Relaxed point defects in Mg3S6In2 (P-3m1)

Each is one defect in a periodic cell, named by the atoms that it adds and removes. Nearby atoms may have rearranged, and its site needn't be the most stable one. Unless it was free, the lattice is the bulk crystal's, which may come from another functional.

One S vacancy (In14Mg21S41, charge +2), relaxed in r2SCAN+rVV10:
76
Lattice="7.6184 6.5977 0 -1.9046 9.8966 0 0 0 18.6469" pbc="T T T"
S 1.884 5.462 1.49
S 5.732 5.537 1.471
S -0.017 8.832 1.487
S 3.845 8.783 1.491
S 1.87 12.09 1.469
S 5.75 12.051 1.471
Mg 3.794 4.339 2.972
Mg 1.908 7.693 2.992
Mg 3.87 11.005 2.974
Mg 5.678 14.332 2.974
Mg 0.011 4.679 3.143
Mg 5.458 7.556 3.146
Mg 0.246 10.84 3.141
S -0.009 0.081 4.16
S 1.834 3.236 4.16
S 5.798 9.854 4.165
S 3.813 13.192 4.238
S 3.671 6.468 4.355
S -0.033 6.77 4.353
S 2.081 9.837 4.35
In 0.006 0.01 6.563
In 1.89 3.291 6.562
In 5.724 9.877 6.568
In 3.81 13.191 6.621
In -0.004 6.601 6.742
In 3.804 6.575 6.744
In 1.92 9.894 6.738
S 0.004 2.192 7.751
S 1.889 5.441 7.833
S 5.768 5.486 7.785
S -0.026 8.83 7.827
S 3.858 8.793 7.83
S 5.686 12.05 7.785
S 1.886 12.136 7.784
S 3.793 4.414 10.839
S 1.9 7.699 10.849
S 3.801 10.985 10.84
S 5.723 14.307 10.834
S -0.012 4.393 10.854
S 5.723 7.7 10.853
S -0.01 11.01 10.851
In 1.903 3.306 12.023
In -0.005 6.592 12.007
In 3.816 6.609 12.009
In -1.902 9.896 12.024
In 1.891 9.902 12.008
In 5.706 9.896 12.025
In 3.809 13.201 11.96
S 3.806 13.201 14.342
S 1.886 3.318 14.41
S 0.001 6.582 14.394
S 3.826 6.618 14.396
S -1.887 9.91 14.412
S 1.882 9.909 14.394
S 5.707 9.881 14.412
Mg 1.917 5.525 15.635
Mg 5.736 5.493 15.593
Mg 0.012 8.778 15.636
Mg 3.779 8.803 15.636
Mg 1.899 12.123 15.593
Mg 5.693 12.087 15.589
Mg -0.001 2.204 15.691
S 3.887 4.454 17.148
S 3.724 11.029 17.149
S 5.723 14.202 17.149
S 1.904 7.696 17.198
S 0.013 4.328 17.282
S 5.775 7.746 17.288
S -0.068 11.025 17.287
Mg 2.115 3.415 18.486
Mg 5.514 10.018 18.486
Mg 5.71 16.256 18.49
Mg 0.025 6.561 18.623
Mg 3.829 6.634 18.626
Mg 1.865 9.894 18.624
Mg 3.81 13.196 18.625

One S vacancy (In14Mg21S41, charge -2), relaxed in r2SCAN+rVV10:
76
Lattice="7.6184 6.5977 0 -1.9046 9.8966 0 0 0 18.6469" pbc="T T T"
Mg 1.899 3.327 0.044
Mg -0.008 6.615 0.041
Mg 3.8 6.617 0.041
Mg 7.606 6.618 0.041
Mg 1.894 9.914 0.038
Mg 5.702 9.922 0.041
Mg 3.806 13.217 0.041
S -0.013 2.232 1.41
S 1.901 5.532 1.426
S 5.707 5.519 1.436
S -0.01 8.819 1.441
S 3.786 8.81 1.434
S 1.912 12.109 1.429
S 5.712 12.127 1.429
Mg 3.806 4.45 3.008
Mg 1.894 7.727 3.032
Mg 3.787 11.021 3.028
Mg -0.044 11.051 3.039
Mg 5.713 14.352 3.043
Mg -0.045 4.385 3.059
Mg 5.722 7.776 3.062
S 1.931 3.36 4.214
S 3.811 13.235 4.244
S -0.002 6.61 4.252
S 3.801 6.631 4.275
S 7.599 6.651 4.27
S 1.875 9.93 4.276
S 5.637 9.959 4.265
In 1.896 2.813 6.631
In 4.02 13.19 6.64
In 0.081 0.637 6.682
In 3.819 6.414 6.682
In 0.054 6.495 6.663
In 5.839 9.455 6.724
In 1.891 9.841 6.69
S 1.904 5.17 7.698
S 5.911 5.558 7.705
S -0.081 8.737 7.72
S 5.803 11.868 7.733
S 2.168 12.062 7.817
S 3.647 8.599 7.852
S -0.003 4.383 10.823
S 3.81 4.4 10.819
S 1.887 7.685 10.811
S 5.723 7.708 10.817
S -0.018 11.006 10.804
S 3.815 10.988 10.83
S 5.708 14.29 10.819
In 1.909 3.3 11.996
In -0.009 6.591 11.99
In 3.806 6.604 11.98
In 1.896 9.891 11.971
In 5.714 9.896 12.011
In 3.809 13.191 11.994
In 5.713 16.488 11.992
S 1.899 3.312 14.371
S -0.011 6.609 14.366
S 3.803 6.613 14.358
S 7.611 6.613 14.368
S 1.892 9.911 14.352
S 5.707 9.908 14.383
S 3.801 13.208 14.37
Mg -0.007 2.214 15.697
Mg 1.897 5.515 15.686
Mg 5.704 5.514 15.689
Mg -0.007 8.812 15.687
Mg 3.795 8.81 15.686
Mg 1.898 12.108 15.689
Mg 5.707 12.112 15.694
S -0.005 4.42 17.145
S 3.801 4.415 17.148
S 1.892 7.716 17.142
S 5.701 7.711 17.15
S -0.006 11.014 17.149
S 3.803 11.008 17.148
S 5.705 14.318 17.149

One S vacancy (In14Mg21S41, charge -1, atomic moments summing to 0.6 μB), relaxed in r2SCAN+rVV10:
76
Lattice="7.6184 6.5977 0 -1.9046 9.8966 0 0 0 18.6469" pbc="T T T"
Mg 1.898 3.32 0.023
Mg -0.006 6.61 0.027
Mg 3.803 6.613 0.027
Mg 7.611 6.613 0.021
Mg 1.899 9.912 0.024
Mg 5.705 9.913 0.021
Mg 3.806 13.211 0.026
S -0.01 2.22 1.426
S 1.902 5.515 1.45
S 5.712 5.512 1.452
S -0.004 8.811 1.454
S 3.798 8.805 1.457
S 1.908 12.107 1.451
S 5.711 12.107 1.452
Mg -0.024 4.386 3.011
Mg 3.809 4.43 2.99
Mg 1.899 7.717 3.003
Mg 5.73 7.737 3.015
Mg -0.034 11.028 2.998
Mg 3.79 11.009 3.002
Mg 5.716 14.323 3.006
S 1.912 3.326 4.237
S 0 6.603 4.249
S 3.814 13.216 4.247
S 3.804 6.611 4.266
S 7.612 6.62 4.264
S 1.888 9.916 4.271
S 5.678 9.922 4.27
In 1.788 2.918 6.629
In 0.011 6.545 6.641
In 3.956 13.191 6.631
In 0.105 0.483 6.661
In 3.808 6.414 6.653
In 5.879 9.572 6.685
In 1.952 9.846 6.665
S 1.864 5.244 7.718
S 5.892 5.562 7.719
S -0.032 8.785 7.745
S 3.764 8.628 7.809
S 5.776 11.922 7.76
S 2.034 12.088 7.78
S -0.004 4.384 10.833
S 3.808 4.4 10.827
S 1.894 7.691 10.822
S 5.721 7.708 10.829
S -0.019 11.005 10.817
S 3.809 10.993 10.836
S 5.706 14.292 10.83
In 1.908 3.299 12.01
In -0.007 6.593 12
In 3.808 6.6 11.994
In 1.895 9.895 11.988
In 5.71 9.898 12.021
In 3.806 13.193 12.009
In 5.711 16.489 12.01
S 1.898 3.316 14.382
S -0.008 6.612 14.374
S 3.803 6.616 14.37
S 7.611 6.614 14.383
S 1.893 9.914 14.365
S 5.705 9.912 14.391
S 3.801 13.212 14.382
Mg -0.006 2.216 15.695
Mg 1.898 5.518 15.687
Mg 5.704 5.516 15.69
Mg -0.005 8.813 15.688
Mg 3.795 8.813 15.688
Mg 1.897 12.111 15.689
Mg 5.707 12.115 15.692
S -0.006 4.42 17.161
S 3.802 4.415 17.165
S 1.896 7.716 17.162
S 5.702 7.711 17.163
S -0.004 11.012 17.164
S 3.802 11.01 17.165
S 5.708 14.312 17.166

One In vacancy (In13Mg21S42, charge -3), relaxed in r2SCAN+rVV10:
76
Lattice="7.6184 6.5977 0 -1.9046 9.8966 0 0 0 18.6469" pbc="T T T"
Mg 1.915 3.284 0.055
Mg -0.015 6.594 0.055
Mg 3.815 6.609 0.054
Mg 1.906 9.9 0.063
Mg 5.71 9.892 0.064
Mg 3.813 13.19 0.062
Mg 5.713 16.492 0.052
S 0.007 2.203 1.41
S 1.905 5.495 1.424
S 5.705 5.494 1.409
S 0.006 8.787 1.408
S 3.796 8.801 1.423
S 1.922 12.104 1.422
S 5.717 12.078 1.427
Mg -0.002 4.376 3.033
Mg 3.822 4.391 3.029
Mg 1.892 7.698 3.029
Mg 3.809 10.988 3.02
Mg 5.85 7.601 3.166
Mg -0.147 10.909 3.17
Mg 5.718 14.443 3.164
S 0.003 6.572 4.25
S 3.793 6.591 4.247
S 1.91 9.894 4.239
S 5.705 9.887 4.242
S 3.812 13.177 4.243
S 1.918 3.297 4.25
S 5.711 16.481 4.417
In 1.785 3.201 6.672
In 3.947 6.531 6.669
In -0.02 6.741 6.671
In 5.825 9.782 6.657
In 1.766 9.85 6.654
In 3.849 13.336 6.659
S 1.906 5.491 7.696
S 3.793 8.798 7.719
S 1.93 12.101 7.719
S 5.717 12.063 7.721
S -0.002 2.1 7.829
S 5.796 5.532 7.825
S -0.075 8.845 7.818
S -0.01 4.415 10.807
S 3.797 4.404 10.808
S 1.902 7.703 10.807
S 5.7 7.713 10.805
S 0.001 11.009 10.807
S 3.802 11.005 10.814
S 5.707 14.299 10.805
In 1.896 3.308 11.974
In -0.006 6.607 11.976
In 3.805 6.607 11.975
In 7.612 6.607 11.957
In 1.897 9.9 11.975
In 5.713 9.904 11.975
In 3.803 13.21 11.972
S 7.616 6.602 14.341
S 1.898 3.302 14.353
S 0 6.604 14.355
S 3.808 6.598 14.354
S 1.904 9.9 14.354
S 5.711 9.902 14.354
S 3.805 13.198 14.351
Mg -0.003 2.202 15.684
Mg 1.903 5.5 15.686
Mg 5.712 5.499 15.683
Mg -0.001 8.801 15.684
Mg 3.807 8.796 15.685
Mg 1.901 12.101 15.684
Mg 5.714 12.099 15.685
S -0.002 4.406 17.136
S 3.801 4.396 17.134
S 1.91 7.694 17.135
S 5.714 7.697 17.129
S -0.002 10.997 17.13
S 3.809 10.997 17.137
S 5.712 14.297 17.129

One In vacancy (In13Mg21S42, charge -2, atomic moments summing to 0.6 μB), loosely relaxed in r2SCAN+rVV10:
76
Lattice="7.6184 6.5977 0 -1.9046 9.8966 0 0 0 18.6469" pbc="T T T"
Mg -0.049 6.566 0.049
Mg 3.767 6.576 0.049
Mg 7.575 6.574 0.049
Mg 1.869 3.256 0.053
Mg 1.86 9.887 0.052
Mg 5.68 9.867 0.055
Mg 3.775 13.162 0.054
S 1.848 5.461 1.439
S 5.67 5.469 1.414
S 3.761 8.787 1.436
S 1.865 12.069 1.434
S 5.699 12.054 1.443
S -0.034 2.142 1.484
S -0.058 8.783 1.489
Mg 3.76 4.353 2.985
Mg 1.806 7.684 3.024
Mg 3.771 10.91 3.004
Mg -0.043 4.363 3.051
Mg 5.711 7.615 3.074
Mg 5.657 14.303 3.08
Mg -0.121 10.918 3.171
S 3.713 6.573 4.161
S 3.752 13.103 4.16
S 1.879 3.271 4.271
S -0.043 6.555 4.298
S 1.874 9.872 4.285
S 5.681 9.854 4.274
S 7.473 6.496 4.414
In 4.03 6.623 6.541
In 3.99 13.347 6.533
In 1.906 3.27 6.688
In 0.132 6.793 6.706
In 1.907 9.929 6.705
In 5.93 9.859 6.677
S 6.298 5.821 6.996
S 2.102 5.552 7.706
S 3.914 8.814 7.723
S 5.816 12.149 7.724
S 2.087 12.228 7.716
S 0.047 8.909 7.829
S 0.117 2.213 7.869
S -0.008 4.43 10.824
S 3.818 4.427 10.844
S 1.904 7.707 10.844
S 5.696 7.699 10.825
S 0.006 11.017 10.833
S 3.799 11.015 10.837
S 5.698 14.309 10.825
In -0.003 0.016 11.99
In 1.897 3.32 11.992
In -0.007 6.616 12.006
In 3.801 6.623 12.032
In 1.9 9.906 12.01
In 5.713 9.908 11.985
In 3.809 13.211 12.016
S 1.873 3.29 14.372
S -0.03 6.59 14.385
S 3.778 6.589 14.405
S 7.588 6.587 14.372
S 1.876 9.888 14.388
S 5.685 9.885 14.366
S 3.78 13.186 14.391
Mg -0.035 2.185 15.688
Mg 1.868 5.479 15.705
Mg 5.684 5.484 15.705
Mg -0.034 8.785 15.696
Mg 3.778 8.79 15.704
Mg 1.869 12.087 15.7
Mg 5.684 12.076 15.697
S -0.035 4.364 17.165
S 3.767 4.38 17.162
S 1.86 7.684 17.182
S 5.68 7.685 17.167
S -0.043 10.973 17.167
S 3.778 10.982 17.162
S 5.689 14.278 17.166

One interstitial S atom (In14Mg21S43, charge -2), loosely relaxed in r2SCAN+rVV10:
78
Lattice="7.6184 6.5977 0 -1.9046 9.8966 0 0 0 18.6469" pbc="T T T"
Mg 0.005 0.016 0.001
Mg 1.891 3.298 0.037
Mg 3.824 6.584 0.005
Mg 1.923 9.889 0.034
Mg 5.704 9.892 0.001
Mg 3.814 13.219 0.037
S 0.016 8.806 1.35
S -0.023 2.202 1.392
S 1.905 5.488 1.357
S 5.741 5.52 1.394
S 3.822 8.769 1.393
S 5.708 12.1 1.352
S 1.907 12.106 1.563
Mg -0.188 4.439 2.869
Mg 1.983 7.526 2.864
Mg 5.719 7.696 2.897
Mg 5.848 14.44 2.862
Mg 3.832 4.203 3.248
Mg 0.125 11.109 3.205
Mg 3.657 11.073 3.215
S 0.02 6.607 4.135
S 0.037 0.112 4.199
S 1.524 3.51 4.242
S 3.898 6.497 4.2
S 1.886 9.497 4.219
S 5.591 9.87 4.204
S 4.213 13.382 4.236
S 1.905 12.137 5.437
In 0.012 6.592 6.491
In 3.796 6.619 6.568
In 5.759 9.892 6.57
In 5.701 16.45 6.565
In 1.908 10.064 6.75
In 2.039 3.218 6.786
In 3.691 13.101 6.778
S -0.017 8.764 7.738
S -0.005 2.149 7.776
S 1.904 5.536 7.755
S 5.693 5.51 7.77
S 3.843 8.801 7.758
S 5.777 12.076 7.755
S 1.914 12.065 8.552
S 0.001 4.393 10.826
S 3.809 4.455 10.85
S 1.905 7.71 10.822
S 5.706 14.307 10.818
S 5.711 7.701 10.86
S -0.051 10.969 10.853
S 3.864 10.975 10.854
In 1.916 3.292 11.972
In -0.004 6.603 11.976
In 3.804 6.623 12.036
In 7.599 6.59 12.041
In 1.908 9.915 11.971
In 5.736 9.892 12.047
In 3.805 13.194 11.97
S 1.91 3.303 14.348
S 0.001 6.604 14.35
S 1.908 9.906 14.347
S 3.807 13.2 14.346
S 3.805 6.609 14.401
S 7.616 6.597 14.407
S 5.724 9.903 14.411
Mg 0.015 2.207 15.691
Mg 1.898 5.496 15.678
Mg 5.712 5.492 15.687
Mg 0.014 8.799 15.678
Mg 3.802 8.809 15.69
Mg 1.907 12.101 15.667
Mg 5.713 12.114 15.679
S 0.011 4.401 17.122
S 1.907 7.708 17.121
S 5.715 7.7 17.13
S 5.71 14.293 17.119
S 3.816 4.373 17.156
S 0.027 11.02 17.156
S 3.783 11.012 17.159
Mg 0.005 6.6 18.636

One interstitial S atom (In14Mg21S43, charge -1, atomic moments summing to 0.6 μB), loosely relaxed in r2SCAN+rVV10:
78
Lattice="7.6184 6.5977 0 -1.9046 9.8966 0 0 0 18.6469" pbc="T T T"
S 1.985 12.049 1.345
S 0.043 2.189 1.404
S 1.935 5.462 1.399
S 5.769 5.476 1.399
S 0.036 8.761 1.391
S 3.862 8.76 1.406
S 5.752 12.078 1.395
Mg 3.937 4.341 2.863
Mg -0.045 4.416 2.904
Mg 1.979 7.643 2.934
Mg 5.752 7.663 2.948
Mg 0.087 10.903 2.858
Mg 3.849 10.957 2.944
Mg 5.779 14.281 2.954
S 1.975 3.247 4.004
S 3.852 6.507 4.181
S 0.07 6.576 4.193
S 1.959 9.832 4.165
S -1.849 9.903 4.19
S 5.767 9.859 4.2
S 3.903 13.151 4.18
S 2.699 2.837 5.866
In -0.074 6.689 6.57
In 3.671 6.658 6.556
In 7.471 6.696 6.564
In 5.599 10.007 6.583
In 1.712 10.192 6.551
In 3.475 13.207 6.564
S 3.649 8.887 7.609
S 5.569 5.511 7.686
S -0.118 8.938 7.689
S 5.627 12.223 7.661
S -0.376 2.139 7.91
S 1.798 5.835 7.917
In 1.872 3.303 8.3
S 2.242 11.913 8.345
S 1.955 7.7 10.841
S 5.763 14.282 10.791
S 0.044 4.38 10.869
S 3.86 4.397 10.876
S 5.74 7.662 10.852
S 3.911 10.942 10.886
S 0.037 10.967 10.879
In 1.962 3.278 12.032
In 0.043 6.606 11.99
In 3.846 6.599 12.033
In 5.782 9.842 12.047
In -1.879 9.853 12.006
In 1.976 9.874 12.017
In 3.889 13.164 11.983
S 1.941 3.284 14.393
S 0.037 6.587 14.366
S 3.835 6.585 14.401
S -1.872 9.876 14.377
S 1.942 9.89 14.388
S 5.769 9.868 14.409
S 3.849 13.183 14.358
Mg 5.753 12.082 15.65
Mg 0.043 2.17 15.676
Mg 1.933 5.484 15.669
Mg 5.748 5.477 15.659
Mg 0.036 8.781 15.656
Mg 3.847 8.784 15.666
Mg 1.951 12.084 15.661
S 0.046 4.381 17.142
S 3.854 4.379 17.141
S 1.943 7.678 17.148
S 5.759 7.672 17.15
S 0.038 10.971 17.141
S 3.863 10.971 17.127
S 5.753 14.27 17.133
Mg 1.948 3.272 18.62
Mg 0.04 6.566 18.61
Mg 3.852 6.573 18.619
Mg -1.862 9.876 18.611
Mg 1.963 9.865 18.605
Mg 5.759 9.87 18.615
Mg 3.86 13.169 18.598

One interstitial Mg atom (In14Mg22S42, charge +2), loosely relaxed in r2SCAN+rVV10:
78
Lattice="7.6184 6.5977 0 -1.9046 9.8966 0 0 0 18.6469" pbc="T T T"
S -0.022 2.22 1.473
S 1.889 5.489 1.462
S 5.752 5.508 1.474
S 0.022 8.781 1.462
S 3.808 8.763 1.475
S 5.726 12.116 1.464
S 1.912 12.095 1.745
Mg 3.826 4.583 2.816
Mg -0.162 10.911 2.816
Mg 3.977 10.891 2.816
Mg -0.032 4.435 2.895
Mg 1.897 7.639 2.892
Mg 5.776 14.309 2.892
Mg 5.721 7.696 2.967
S 0.007 6.595 4.279
S 3.807 6.625 4.281
S 5.755 9.89 4.285
S 5.699 16.467 4.282
S 1.824 3.35 4.366
S 1.905 9.781 4.364
S 3.914 13.243 4.368
Mg 1.917 12.089 4.726
In 0.035 0.052 6.65
In 3.848 6.549 6.65
In 0.004 6.597 6.652
In 5.662 9.892 6.654
In 1.729 3.419 6.79
In 1.899 9.666 6.788
In 4.019 13.296 6.792
S 1.916 12.091 7.455
S -0.059 2.199 7.898
S 1.92 5.577 7.899
S 5.758 5.558 7.895
S 3.85 8.733 7.898
S -0.064 8.761 7.903
S 5.791 12.044 7.907
S 3.804 4.392 10.84
S 0.008 11.006 10.836
S 3.795 11.005 10.841
S -0.001 4.401 10.857
S 1.903 7.708 10.855
S 5.712 7.702 10.868
S 5.702 14.303 10.859
In 0.012 0.012 12.021
In 1.905 3.297 12.026
In -0.002 6.604 12.016
In 3.805 6.592 12.019
In 1.901 9.904 12.028
In 5.703 9.908 12.021
In 3.802 13.197 12.028
S 0.01 0.014 14.399
S 1.91 3.299 14.402
S -0.001 6.604 14.389
S 3.81 6.592 14.396
S 1.908 9.912 14.405
S 5.701 9.909 14.398
S 3.799 13.201 14.404
Mg -0.003 2.214 15.64
Mg 1.9 5.497 15.641
Mg 5.723 5.502 15.642
Mg 0.009 8.802 15.643
Mg 3.803 8.796 15.642
Mg 5.71 12.109 15.643
Mg 1.904 12.102 15.672
S -0.012 4.403 17.176
S 3.811 4.377 17.235
S 1.91 7.687 17.176
S 5.715 7.7 17.176
S 0.022 11.013 17.235
S 3.789 11.011 17.237
S 5.725 14.307 17.177
Mg 1.871 3.313 18.598
Mg 0.003 6.598 18.552
Mg 3.823 6.605 18.565
Mg 7.611 6.607 18.566
Mg 1.915 9.861 18.6
Mg 5.716 9.887 18.566
Mg 3.84 13.222 18.601

One interstitial In atom (In15Mg21S42, charge +3), loosely relaxed in r2SCAN+rVV10:
78
Lattice="7.6184 6.5977 0 -1.9046 9.8966 0 0 0 18.6469" pbc="T T T"
Mg 3.785 6.664 0.035
Mg -0.002 11.201 1.093
S -0.224 2.164 1.543
S 1.879 5.453 1.521
S 2.115 12.098 1.52
S 5.756 12.118 1.522
S 5.678 5.484 1.588
S 3.772 8.786 1.584
S -0.022 8.947 1.852
Mg 3.807 4.311 3.021
Mg -0.043 4.359 3.012
Mg 1.969 7.587 3.083
Mg 5.637 7.643 3.083
Mg 3.889 10.948 3.062
Mg 5.613 14.156 3.105
In -0.022 10.484 3.974
S 1.876 3.067 4.326
S 0.008 6.542 4.325
S 3.808 6.452 4.365
S 5.741 9.815 4.366
S 3.738 13.078 4.376
S 2.142 9.686 4.648
S 5.456 16.258 4.676
In -0.009 6.476 6.704
In 3.829 6.482 6.75
In 5.723 9.791 6.747
In 1.925 3.193 6.77
In 3.816 13.073 6.754
In 1.969 9.755 7.088
In 5.66 16.36 7.12
S 1.9 5.4 7.865
S 5.722 11.991 7.898
S 0.023 2.157 7.974
S 5.615 5.31 8.036
S 0.014 8.606 8.026
S 3.93 8.622 8.018
S 1.904 12.031 7.978
S 0.023 4.448 10.849
S 3.779 4.422 10.869
S 5.759 7.709 10.868
S 1.91 7.771 10.862
S 0.001 11.027 10.927
S 3.783 11.026 10.867
S 5.706 14.356 10.873
In 0.003 6.646 11.988
In 3.813 6.637 11.969
In 5.725 9.934 11.959
In 3.803 13.235 11.996
In 0.013 0.029 12.097
In 1.894 3.339 12.065
In 1.908 9.934 12.092
S 5.726 10 14.34
S 0.003 6.707 14.374
S 3.82 6.72 14.353
S 3.832 13.311 14.382
S 0.04 0.105 14.482
S 1.923 3.383 14.451
S 1.886 9.993 14.479
Mg 1.924 5.644 15.545
Mg -0.036 2.323 15.631
Mg 5.706 5.621 15.586
Mg 3.848 8.905 15.572
Mg 1.969 12.217 15.646
Mg 5.728 12.195 15.569
Mg 0.005 8.839 15.703
S -0.047 4.495 17.137
S 3.924 4.549 17.159
S 5.623 7.815 17.173
S 3.902 11.097 17.156
S 1.844 7.743 17.276
S 5.753 14.4 17.266
S 0.039 11.172 17.355
Mg 1.957 3.77 18.296
Mg 2.281 9.87 18.52
Mg -0.04 6.567 18.623
Mg 7.195 6.569 18.58
Mg 5.731 9.975 18.622
Mg 3.872 13.247 18.641

One interstitial In atom (In15Mg21S42, charge +1), relaxed in r2SCAN+rVV10:
78
Lattice="7.6184 6.5977 0 -1.9046 9.8966 0 0 0 18.6469" pbc="T T T"
Mg 1.907 3.308 0.004
Mg 0.008 6.588 0.003
Mg 3.798 6.592 0.005
S 0.001 2.221 1.419
S 1.905 5.494 1.447
S 5.692 5.483 1.421
S 0.022 8.781 1.418
S 3.801 8.801 1.441
S 1.917 12.096 1.44
S 5.712 12.08 1.44
Mg 0.05 11.014 2.848
Mg 0.004 4.385 2.908
Mg 3.814 4.397 2.908
Mg 1.899 7.692 2.907
Mg 5.669 7.721 2.851
Mg 3.812 10.989 2.907
Mg 5.711 14.233 2.851
S -1.903 9.889 3.949
S 1.922 3.291 4.179
S -0.007 6.575 4.176
S 3.799 6.605 4.178
S 1.913 9.898 4.185
S 5.707 9.89 4.19
S 3.813 13.179 4.188
In 0.001 0.017 6.245
In 1.995 3.357 6.529
In 0 6.507 6.528
In 3.72 6.666 6.528
In 1.973 9.937 6.539
In 5.662 9.942 6.544
In 3.809 13.148 6.543
S 0.022 2.21 7.53
S 5.707 5.531 7.527
S -0.001 8.793 7.521
S 1.907 5.506 7.78
S 3.82 8.81 7.791
S 1.911 12.101 7.78
S 5.71 12.11 7.781
In -1.896 9.899 9.32
S 0.002 4.386 10.863
S 3.799 4.398 10.865
S 1.891 7.688 10.855
S 3.807 10.991 10.865
S 5.712 7.705 11.111
S 0.006 10.969 11.123
S 5.688 14.289 11.113
In 1.903 3.353 12.104
In 0.047 6.555 12.099
In 3.743 6.563 12.102
In 1.993 9.833 12.117
In 5.713 9.986 12.114
In 3.716 13.142 12.115
In 7.609 6.589 12.394
S 1.9 3.311 14.458
S 0.007 6.601 14.454
S 3.802 6.593 14.456
S 1.914 9.885 14.467
S 5.72 9.915 14.466
S 3.792 13.199 14.465
S 7.616 6.601 14.691
Mg 1.903 5.501 15.737
Mg 3.815 8.797 15.736
Mg 1.9 12.094 15.736
Mg 5.71 12.105 15.736
Mg 0.002 2.256 15.792
Mg 5.664 5.476 15.793
Mg 0.044 8.769 15.792
S 0.002 4.411 17.203
S 3.796 4.395 17.204
S 1.913 7.689 17.204
S 5.692 7.71 17.224
S 0.021 11.008 17.222
S 3.809 10.997 17.197
S 5.712 14.271 17.223
Mg -1.905 9.895 18.645
Mg 1.916 9.898 18.639
Mg 5.706 9.904 18.639
Mg 3.805 13.183 18.639

One interstitial In atom (In15Mg21S42, charge +2, atomic moments summing to 0.6 μB), loosely relaxed in r2SCAN+rVV10:
78
Lattice="7.6184 6.5977 0 -1.9046 9.8966 0 0 0 18.6469" pbc="T T T"
Mg -0.031 6.575 0.001
Mg 3.81 6.591 0.05
Mg 5.714 9.93 -0.001
Mg 3.857 13.179 0.004
Mg 0.009 10.996 1.202
S -0.15 2.238 1.509
S 1.922 5.451 1.548
S -0.003 8.636 1.518
S 2.069 12.134 1.508
S 5.727 12.08 1.514
S 5.717 5.492 1.558
S 3.793 8.771 1.557
Mg -0.021 4.42 3.033
Mg 3.824 4.388 3.048
Mg 1.913 7.659 3.047
Mg 3.869 10.974 3.046
Mg 5.691 14.225 3.039
Mg 5.697 7.68 3.058
In 0.006 10.957 3.938
S 0.001 6.608 4.331
S 3.815 6.577 4.34
S 5.754 9.866 4.338
S 3.781 13.151 4.338
S 1.901 3.457 4.573
S 7.456 6.463 4.588
S 2.083 9.773 4.594
In -0.009 6.584 6.705
In 3.813 6.586 6.72
In 5.721 9.887 6.715
In 3.808 13.171 6.714
In 1.916 3.332 6.989
In 7.568 6.56 7.003
In 1.941 9.845 7.009
S 5.717 12.081 7.877
S -0.03 2.214 8.003
S 5.623 5.416 7.981
S 1.896 5.59 7.971
S -0.009 8.726 8.009
S 3.913 8.738 7.984
S 1.95 12.095 8.007
S 0.012 4.425 10.87
S 3.773 4.409 10.87
S 5.744 7.706 10.869
S 1.904 7.768 10.872
S -0.004 11.023 10.927
S 3.796 11.011 10.875
S 5.701 14.344 10.874
In 0 6.637 11.994
In 3.809 6.627 11.974
In 5.718 9.918 11.997
In 3.798 13.223 11.998
In 0.001 0.024 12.09
In 1.894 3.329 12.084
In 1.908 9.935 12.091
S 0.004 6.611 14.375
S 3.814 6.613 14.353
S 5.712 9.909 14.377
S 3.81 13.214 14.378
S 0.026 0.029 14.472
S 1.908 3.29 14.465
S 1.881 9.92 14.473
Mg 1.923 5.532 15.597
Mg 5.699 5.515 15.606
Mg 3.818 8.789 15.606
Mg 5.716 12.11 15.598
Mg -0.04 2.237 15.684
Mg 0 8.758 15.693
Mg 1.949 12.129 15.686
S -0.024 4.441 17.167
S 3.87 4.442 17.18
S 1.908 7.644 17.19
S 5.655 7.725 17.183
S 3.86 11.001 17.167
S 5.698 14.273 17.176
S 0.005 11.026 17.386
Mg 1.922 3.641 18.463
Mg 7.303 6.45 18.523
Mg 2.218 9.725 18.514

S in place of one Mg atom (In14Mg20S43, charge +2), loosely relaxed in r2SCAN+rVV10:
77
Lattice="7.6184 6.5977 0 -1.9046 9.8966 0 0 0 18.6469" pbc="T T T"
Mg 0.083 6.438 0.004
S 5.713 16.07 0.1
S 5.973 5.603 1.336
S -0.248 8.872 1.338
S 5.697 12.147 1.441
S 0.005 2.328 1.526
S 1.985 5.523 1.493
S 3.748 8.797 1.451
S 1.886 12.128 1.493
Mg -0.053 4.405 2.998
Mg 5.812 7.812 2.999
Mg 3.774 10.973 2.954
Mg -0.091 11.063 3.008
Mg 2.163 7.562 3.111
Mg 5.706 14.195 3.096
Mg 3.582 4.226 3.165
S 1.842 9.838 4.148
S 3.999 6.478 4.242
S 0.084 6.611 4.223
S 3.749 13.163 4.236
S 5.656 9.939 4.281
S 5.709 16.446 4.266
S 1.758 3.255 4.39
In 1.882 9.886 6.54
In 0.012 6.615 6.621
In 3.849 6.577 6.643
In 3.821 13.199 6.632
In -1.899 9.899 6.658
In 5.713 9.895 6.659
In 1.904 3.29 6.774
S 3.774 8.793 7.748
S 1.921 5.533 7.808
S 5.734 5.477 7.825
S 0.022 8.805 7.79
S 1.945 12.043 7.787
S 5.735 12.11 7.783
S -0.033 2.181 7.857
S 0.024 4.457 10.85
S 1.872 7.704 10.833
S 5.708 7.692 10.795
S -0.016 11.029 10.83
S 3.805 11.059 10.828
S 3.828 4.381 10.861
S 5.713 14.307 10.863
In 5.716 9.911 11.907
In -0.005 0.026 12.001
In 1.903 3.318 12.024
In 3.8 6.611 11.959
In 1.907 9.919 11.953
In -0.01 6.637 12.067
In 3.828 13.226 12.073
S 3.722 6.584 14.338
S 5.735 9.729 14.285
S 1.958 9.945 14.336
S 1.898 3.293 14.4
S 5.708 16.465 14.387
S -0.065 6.622 14.462
S 3.873 13.224 14.471
Mg 5.723 11.812 15.465
Mg 1.868 5.48 15.643
Mg 5.613 5.605 15.616
Mg 3.789 8.765 15.596
Mg 0.083 8.907 15.595
Mg 1.922 12.13 15.641
Mg 0.027 2.129 15.676
S 5.618 7.736 17.125
S 0.096 11.031 17.143
S 3.878 11.029 17.147
S -0.029 4.411 17.153
S 3.818 4.438 17.211
S 1.821 7.728 17.186
S 5.697 14.525 17.334
Mg 3.749 6.687 18.53
Mg 1.961 9.959 18.531
Mg 1.89 3.266 18.62
Mg 5.738 9.865 18.626
Mg 3.713 13.077 18.633
